Relaxed structures: V2Pd

In V2Pd at 2 GPa, every V atom was replaced by Cr, Nb or Ta. Each began in the structure of V2Pd, and the atoms and the lattice relaxed at 2 GPa within its symmetry.

V2Pd (P4/nmm), at 2 GPa, relaxed in optB86b-vdW (VASP):
{"group": "P4/nmm", "origin": 2, "cell": {"a": 2.955, "c": 9.337}, "sites": [["Pd", "2c", 0.25, 0.25, 0.6039], ["V", "2c", 0.25, 0.25, 0.2345], ["V", "2c", 0.25, 0.25, 0.9229]]}

V2Pd (P4/nmm), at 2 GPa, relaxed in r2SCAN+rVV10+SOC (our DFT code):
{"group": "P4/nmm", "origin": 2, "cell": {"a": 2.953, "c": 9.308}, "sites": [["Pd", "2c", 0.25, 0.25, 0.6034], ["V", "2c", 0.25, 0.25, 0.2361], ["V", "2c", 0.25, 0.25, 0.9226]]}

V2Pd (P4/nmm), at 2 GPa, relaxed in MS-B86bl (VASP):
{"group": "P4/nmm", "origin": 2, "cell": {"a": 3.007, "c": 9.119}, "sites": [["Pd", "2c", 0.25, 0.25, 0.6027], ["V", "2c", 0.25, 0.25, 0.2426], ["V", "2c", 0.25, 0.25, 0.9229]]}

V2Pd (P4/nmm), at 2 GPa, relaxed in HSE12s (our DFT code):
{"group": "P4/nmm", "origin": 2, "cell": {"a": 2.933, "c": 9.373}, "sites": [["Pd", "2c", 0.25, 0.25, 0.6058], ["V", "2c", 0.25, 0.25, 0.2335], ["V", "2c", 0.25, 0.25, 0.9228]]}

V2Pd (P4/nmm), at 2 GPa, relaxed in vdW-DF-cx (SIESTA):
{"group": "P4/nmm", "origin": 2, "cell": {"a": 2.962, "c": 9.24}, "sites": [["Pd", "2c", 0.25, 0.25, 0.6022], ["V", "2c", 0.25, 0.25, 0.2371], ["V", "2c", 0.25, 0.25, 0.9222]]}

Cr2Pd (P4/nmm), at 2 GPa, relaxed in r2SCAN (our DFT code):
{"group": "P4/nmm", "origin": 2, "cell": {"a": 2.823, "c": 9.438}, "sites": [["Cr", "2c", 0.25, 0.25, 0.2144], ["Cr", "2c", 0.25, 0.25, 0.9208], ["Pd", "2c", 0.25, 0.25, 0.6061]]}

Cr2Pd (P4/nmm), at 2 GPa, relaxed in PBEsol (our DFT code):
{"group": "P4/nmm", "origin": 2, "cell": {"a": 2.793, "c": 9.462}, "sites": [["Cr", "2c", 0.25, 0.25, 0.2155], ["Cr", "2c", 0.25, 0.25, 0.9234], ["Pd", "2c", 0.25, 0.25, 0.6053]]}

Cr2Pd (P4/nmm), at 2 GPa, relaxed in r2SCAN+rVV10+SOC (our DFT code):
{"group": "P4/nmm", "origin": 2, "cell": {"a": 2.815, "c": 9.405}, "sites": [["Cr", "2c", 0.25, 0.25, 0.2151], ["Cr", "2c", 0.25, 0.25, 0.9208], ["Pd", "2c", 0.25, 0.25, 0.6056]]}

Cr2Pd (P4/nmm), at 2 GPa, relaxed in MS-B86bl (VASP):
{"group": "P4/nmm", "origin": 2, "cell": {"a": 2.817, "c": 9.395}, "sites": [["Cr", "2c", 0.25, 0.25, 0.2143], ["Cr", "2c", 0.25, 0.25, 0.9202], ["Pd", "2c", 0.25, 0.25, 0.6061]]}

Cr2Pd (P4/nmm), at 2 GPa, relaxed in HSE06 (our DFT code):
{"group": "P4/nmm", "origin": 2, "cell": {"a": 2.815, "c": 9.412}, "sites": [["Cr", "2c", 0.25, 0.25, 0.2118], ["Cr", "2c", 0.25, 0.25, 0.9186], ["Pd", "2c", 0.25, 0.25, 0.6069]]}

Cr2Pd (P4/nmm), at 2 GPa, relaxed in HSE12s (our DFT code):
{"group": "P4/nmm", "origin": 2, "cell": {"a": 2.807, "c": 9.408}, "sites": [["Cr", "2c", 0.25, 0.25, 0.2123], ["Cr", "2c", 0.25, 0.25, 0.9186], ["Pd", "2c", 0.25, 0.25, 0.6072]]}

Nb2Pd (P4/nmm), at 2 GPa, relaxed in r2SCAN (our DFT code):
{"group": "P4/nmm", "origin": 2, "cell": {"a": 3.289, "c": 9.332}, "sites": [["Nb", "2c", 0.25, 0.25, 0.2659], ["Nb", "2c", 0.25, 0.25, 0.9155], ["Pd", "2c", 0.25, 0.25, 0.5848]]}

Nb2Pd (P4/nmm), at 2 GPa, relaxed in PBEsol (our DFT code):
{"group": "P4/nmm", "origin": 2, "cell": {"a": 3.267, "c": 9.23}, "sites": [["Nb", "2c", 0.25, 0.25, 0.2662], ["Nb", "2c", 0.25, 0.25, 0.9156], ["Pd", "2c", 0.25, 0.25, 0.5841]]}

Nb2Pd (P4/nmm), at 2 GPa, relaxed in r2SCAN+rVV10+SOC (our DFT code):
{"group": "P4/nmm", "origin": 2, "cell": {"a": 3.279, "c": 9.301}, "sites": [["Nb", "2c", 0.25, 0.25, 0.2663], ["Nb", "2c", 0.25, 0.25, 0.9154], ["Pd", "2c", 0.25, 0.25, 0.5842]]}

Nb2Pd (P4/nmm), at 2 GPa, relaxed in MS-B86bl (VASP):
{"group": "P4/nmm", "origin": 2, "cell": {"a": 3.284, "c": 9.283}, "sites": [["Nb", "2c", 0.25, 0.25, 0.2666], ["Nb", "2c", 0.25, 0.25, 0.9156], ["Pd", "2c", 0.25, 0.25, 0.5846]]}

Nb2Pd (P4/nmm), at 2 GPa, relaxed in HSE06 (our DFT code):
{"group": "P4/nmm", "origin": 2, "cell": {"a": 3.275, "c": 9.33}, "sites": [["Nb", "2c", 0.25, 0.25, 0.2649], ["Nb", "2c", 0.25, 0.25, 0.9157], ["Pd", "2c", 0.25, 0.25, 0.586]]}

Nb2Pd (P4/nmm), at 2 GPa, relaxed in HSE12s (our DFT code):
{"group": "P4/nmm", "origin": 2, "cell": {"a": 3.271, "c": 9.333}, "sites": [["Nb", "2c", 0.25, 0.25, 0.265], ["Nb", "2c", 0.25, 0.25, 0.9156], ["Pd", "2c", 0.25, 0.25, 0.5861]]}

Ta2Pd (P4/nmm), at 2 GPa, relaxed in r2SCAN (our DFT code):
{"group": "P4/nmm", "origin": 2, "cell": {"a": 3.278, "c": 9.357}, "sites": [["Pd", "2c", 0.25, 0.25, 0.585], ["Ta", "2c", 0.25, 0.25, 0.2657], ["Ta", "2c", 0.25, 0.25, 0.9147]]}

Ta2Pd (P4/nmm), at 2 GPa, relaxed in PBEsol (our DFT code):
{"group": "P4/nmm", "origin": 2, "cell": {"a": 3.264, "c": 9.261}, "sites": [["Pd", "2c", 0.25, 0.25, 0.5842], ["Ta", "2c", 0.25, 0.25, 0.2663], ["Ta", "2c", 0.25, 0.25, 0.9149]]}

Ta2Pd (P4/nmm), at 2 GPa, relaxed in optB86b-vdW (VASP):
{"group": "P4/nmm", "origin": 2, "cell": {"a": 3.281, "c": 9.322}, "sites": [["Pd", "2c", 0.25, 0.25, 0.5844], ["Ta", "2c", 0.25, 0.25, 0.2658], ["Ta", "2c", 0.25, 0.25, 0.9147]]}

Ta2Pd (P4/nmm), at 2 GPa, relaxed in r2SCAN+rVV10+SOC (our DFT code):
{"group": "P4/nmm", "origin": 2, "cell": {"a": 3.267, "c": 9.32}, "sites": [["Pd", "2c", 0.25, 0.25, 0.5845], ["Ta", "2c", 0.25, 0.25, 0.2661], ["Ta", "2c", 0.25, 0.25, 0.9146]]}

Ta2Pd (P4/nmm), at 2 GPa, relaxed in MS-B86bl (VASP):
{"group": "P4/nmm", "origin": 2, "cell": {"a": 3.271, "c": 9.293}, "sites": [["Pd", "2c", 0.25, 0.25, 0.585], ["Ta", "2c", 0.25, 0.25, 0.2659], ["Ta", "2c", 0.25, 0.25, 0.9152]]}

Ta2Pd (P4/nmm), at 2 GPa, relaxed in HSE06 (our DFT code):
{"group": "P4/nmm", "origin": 2, "cell": {"a": 3.267, "c": 9.418}, "sites": [["Pd", "2c", 0.25, 0.25, 0.5856], ["Ta", "2c", 0.25, 0.25, 0.2661], ["Ta", "2c", 0.25, 0.25, 0.9145]]}

Ta2Pd (P4/nmm), at 2 GPa, relaxed in HSE12s (our DFT code):
{"group": "P4/nmm", "origin": 2, "cell": {"a": 3.262, "c": 9.44}, "sites": [["Pd", "2c", 0.25, 0.25, 0.5855], ["Ta", "2c", 0.25, 0.25, 0.2663], ["Ta", "2c", 0.25, 0.25, 0.9141]]}

Ta2Pd (P4/nmm), at 2 GPa, relaxed in vdW-DF-cx (SIESTA):
{"group": "P4/nmm", "origin": 2, "cell": {"a": 3.269, "c": 9.285}, "sites": [["Pd", "2c", 0.25, 0.25, 0.5839], ["Ta", "2c", 0.25, 0.25, 0.2661], ["Ta", "2c", 0.25, 0.25, 0.9146]]}
